Relaxed structures from a DFT study of gaseous Mo(iPrCp)H; name: hydrido(isopropylcyclopentadienyl)molybdenum

They can include metastable forms and fragments. An ion may have rearranged or come apart. Learned potentials proposed many of the starting structures.

The neutral form of Mo(iPrCp)H (8 C, 12 H and 1 Mo atoms, triplet), relaxed in ωB97X-D3(BJ):
21
pbc="F F F"
Mo -0.009 2.136 0.778
C -0.993 0.745 -0.586
C 0.26 0.103 -0.306
C 0.435 -1.23 0.382
C 0.067 -2.374 -0.572
C -0.37 -1.304 1.684
C 1.294 0.959 -0.734
C 0.727 2.157 -1.279
C -0.715 2.019 -1.219
H -1.98 0.312 -0.423
H 1.505 -1.323 0.635
H -0.997 -2.318 -0.854
H 0.663 -2.328 -1.496
H 0.241 -3.353 -0.096
H -0.088 -0.492 2.375
H -1.451 -1.22 1.489
H -0.195 -2.262 2.199
H 2.359 0.763 -0.598
H 1.281 2.973 -1.742
H -1.448 2.699 -1.653
H -0.584 3.338 2.014

The cation of Mo(iPrCp)H (8 C, 12 H and 1 Mo atoms, charge +1, quartet), relaxed in ωB97X-D3(BJ):
21
pbc="F F F"
Mo -0.285 1.653 0.963
C -0.706 0.762 -1.032
C 0.432 0.09 -0.467
C 0.423 -1.273 0.201
C -0.458 -2.288 -0.527
C -0.031 -1.059 1.658
C 1.511 1.026 -0.418
C 1.025 2.279 -0.863
C -0.345 2.122 -1.253
H -1.687 0.325 -1.221
H 1.462 -1.639 0.213
H -1.519 -1.991 -0.507
H -0.148 -2.401 -1.576
H -0.383 -3.273 -0.042
H 0.641 -0.358 2.207
H -1.084 -0.712 1.713
H 0.003 -1.989 2.246
H 2.515 0.82 -0.043
H 1.593 3.21 -0.911
H -0.991 2.9 -1.662
H -1.966 1.797 1.321

The anion of Mo(iPrCp)H (8 C, 12 H and 1 Mo atoms, charge -1, sextet), relaxed in ωB97X-D3(BJ):
21
pbc="F F F"
Mo 0.295 2.424 0.979
C -0.926 0.93 -0.679
C 0.215 0.187 -0.26
C 0.219 -1.148 0.453
C 0.06 -2.302 -0.55
C -0.84 -1.228 1.556
C 1.37 0.876 -0.725
C 0.95 2.058 -1.397
C -0.473 2.09 -1.369
H -1.968 0.666 -0.493
H 1.21 -1.251 0.931
H -0.919 -2.237 -1.056
H 0.84 -2.26 -1.327
H 0.121 -3.284 -0.047
H -0.709 -0.403 2.274
H -1.856 -1.149 1.132
H -0.778 -2.191 2.094
H 2.402 0.557 -0.566
H 1.6 2.798 -1.866
H -1.107 2.859 -1.814
H 0.293 2.01 2.731
